Relaxed structures from a DFT study of Rh on Ir's site at the coherent twin boundary on (111) in Ir (Fm-3m)

They can include metastable forms and reference structures, such as a clean host or a free molecule. Learned potentials proposed many of the starting structures, and made any amorphous part.

A guest at one site (Ir191Rh), relaxed in r2SCAN:
192
Lattice="8.1569 -4.7094 0 0 9.4187 0 0 0 35.5277" pbc="T T T"
Ir 4.078 -2.355 -0.003
Ir 6.797 -2.354 -0.003
Rh 0 0 -0.003
Ir 2.72 0 -0.003
Ir 5.438 0 -0.003
Ir 1.36 2.356 -0.003
Ir 4.078 2.355 -0.003
Ir 6.797 2.354 -0.003
Ir 0 4.709 -0.003
Ir 2.719 4.709 -0.003
Ir 5.437 4.709 -0.003
Ir 1.36 7.063 -0.003
Ir 5.442 -3.142 2.213
Ir 1.361 -0.786 2.219
Ir 4.078 -0.785 2.216
Ir 6.798 -0.785 2.216
Ir 0 1.571 2.219
Ir 2.715 1.567 2.213
Ir 5.438 1.57 2.216
Ir 1.359 3.925 2.216
Ir 4.079 3.924 2.216
Ir 6.796 3.924 2.219
Ir 0 6.284 2.213
Ir 2.719 6.28 2.216
Ir 6.797 -3.925 4.439
Ir 2.718 -1.569 4.437
Ir 5.438 -1.57 4.439
Ir 1.359 0.785 4.439
Ir 4.078 0.785 4.439
Ir 6.797 0.785 4.439
Ir 0 3.138 4.437
Ir 2.718 3.139 4.439
Ir 5.439 3.14 4.437
Ir 1.36 5.495 4.439
Ir 4.079 5.494 4.439
Ir 0 7.849 4.439
Ir 4.077 -2.354 6.646
Ir 6.797 -2.355 6.648
Ir 0 0 6.648
Ir 2.719 0 6.648
Ir 5.438 0 6.648
Ir 1.36 2.355 6.648
Ir 4.08 2.355 6.646
Ir 6.797 2.354 6.648
Ir 0 4.708 6.646
Ir 2.719 4.709 6.648
Ir 5.438 4.71 6.648
Ir 1.359 7.064 6.648
Ir 5.438 -3.14 8.878
Ir 1.359 -0.785 8.878
Ir 4.078 -0.785 8.877
Ir 6.797 -0.785 8.877
Ir 0 1.57 8.878
Ir 2.718 1.57 8.878
Ir 5.438 1.57 8.877
Ir 1.36 3.924 8.877
Ir 4.078 3.925 8.877
Ir 6.797 3.924 8.878
Ir 0 6.28 8.878
Ir 2.719 6.279 8.877
Ir 4.079 -2.355 11.107
Ir 6.797 -2.355 11.108
Ir 0 0 11.108
Ir 2.719 0 11.108
Ir 5.438 0 11.107
Ir 1.359 2.355 11.108
Ir 4.078 2.355 11.107
Ir 6.797 2.355 11.108
Ir 0 4.71 11.107
Ir 2.719 4.709 11.107
Ir 5.438 4.709 11.108
Ir 1.36 7.064 11.108
Ir 6.797 -3.924 13.316
Ir 2.719 -1.57 13.316
Ir 5.438 -1.57 13.316
Ir 1.359 0.785 13.316
Ir 4.078 0.785 13.316
Ir 6.797 0.785 13.316
Ir 0 3.14 13.316
Ir 2.719 3.14 13.316
Ir 5.438 3.14 13.316
Ir 1.359 5.494 13.316
Ir 4.078 5.494 13.316
Ir 0 7.849 13.316
Ir 5.438 -3.14 15.54
Ir 1.36 -0.785 15.54
Ir 4.078 -0.785 15.54
Ir 6.797 -0.785 15.54
Ir 0 1.57 15.54
Ir 2.719 1.57 15.54
Ir 5.438 1.57 15.54
Ir 1.359 3.924 15.54
Ir 4.078 3.924 15.54
Ir 6.797 3.924 15.54
Ir 0 6.279 15.54
Ir 2.719 6.279 15.54
Ir 4.078 -2.355 17.76
Ir 6.797 -2.355 17.76
Ir 0 0 17.76
Ir 2.719 0 17.76
Ir 5.438 0 17.76
Ir 1.359 2.355 17.76
Ir 4.078 2.355 17.76
Ir 6.797 2.355 17.76
Ir 0 4.709 17.76
Ir 2.719 4.709 17.76
Ir 5.438 4.709 17.76
Ir 1.359 7.064 17.76
Ir 6.797 -3.924 19.981
Ir 2.719 -1.57 19.981
Ir 5.438 -1.57 19.981
Ir 1.36 0.785 19.981
Ir 4.078 0.785 19.981
Ir 6.797 0.785 19.981
Ir 0 3.14 19.981
Ir 2.719 3.14 19.981
Ir 5.438 3.14 19.981
Ir 1.359 5.494 19.981
Ir 4.078 5.494 19.981
Ir 0 7.849 19.981
Ir 5.438 -3.14 22.205
Ir 1.359 -0.785 22.204
Ir 4.078 -0.785 22.204
Ir 6.797 -0.785 22.204
Ir 0 1.57 22.204
Ir 2.719 1.57 22.205
Ir 5.438 1.57 22.204
Ir 1.359 3.924 22.204
Ir 4.078 3.924 22.204
Ir 6.797 3.924 22.204
Ir 0 6.279 22.205
Ir 2.719 6.279 22.204
Ir 4.078 -2.355 24.414
Ir 6.797 -2.355 24.413
Ir 0 0 24.413
Ir 2.719 0 24.413
Ir 5.438 0 24.414
Ir 1.36 2.355 24.413
Ir 4.079 2.355 24.414
Ir 6.797 2.355 24.413
Ir 0 4.709 24.414
Ir 2.719 4.709 24.414
Ir 5.438 4.71 24.413
Ir 1.359 7.064 24.413
Ir 6.797 -3.924 26.643
Ir 2.718 -1.57 26.642
Ir 5.438 -1.57 26.643
Ir 1.359 0.785 26.643
Ir 4.078 0.785 26.643
Ir 6.797 0.785 26.643
Ir 0 3.139 26.642
Ir 2.719 3.14 26.643
Ir 5.438 3.14 26.642
Ir 1.36 5.494 26.643
Ir 4.078 5.494 26.643
Ir 0 7.849 26.643
Ir 4.08 -2.355 28.874
Ir 6.797 -2.354 28.872
Ir 0 0 28.873
Ir 2.719 0 28.872
Ir 5.438 0 28.873
Ir 1.359 2.355 28.872
Ir 4.077 2.354 28.874
Ir 6.797 2.355 28.872
Ir 0 4.711 28.874
Ir 2.719 4.709 28.873
Ir 5.438 4.709 28.872
Ir 1.36 7.064 28.872
Ir 5.439 -3.14 31.084
Ir 1.359 -0.785 31.081
Ir 4.078 -0.785 31.081
Ir 6.797 -0.785 31.081
Ir 0 1.57 31.081
Ir 2.718 1.569 31.084
Ir 5.438 1.57 31.081
Ir 1.36 3.924 31.081
Ir 4.079 3.925 31.081
Ir 6.797 3.925 31.081
Ir 0 6.281 31.084
Ir 2.718 6.279 31.081
Ir 6.796 -3.924 33.302
Ir 2.715 -1.567 33.308
Ir 5.438 -1.57 33.305
Ir 1.361 0.786 33.302
Ir 4.078 0.785 33.305
Ir 6.798 0.785 33.305
Ir 0 3.135 33.308
Ir 2.719 3.139 33.305
Ir 5.442 3.142 33.308
Ir 1.359 5.494 33.305
Ir 4.079 5.495 33.305
Ir 0 7.848 33.302
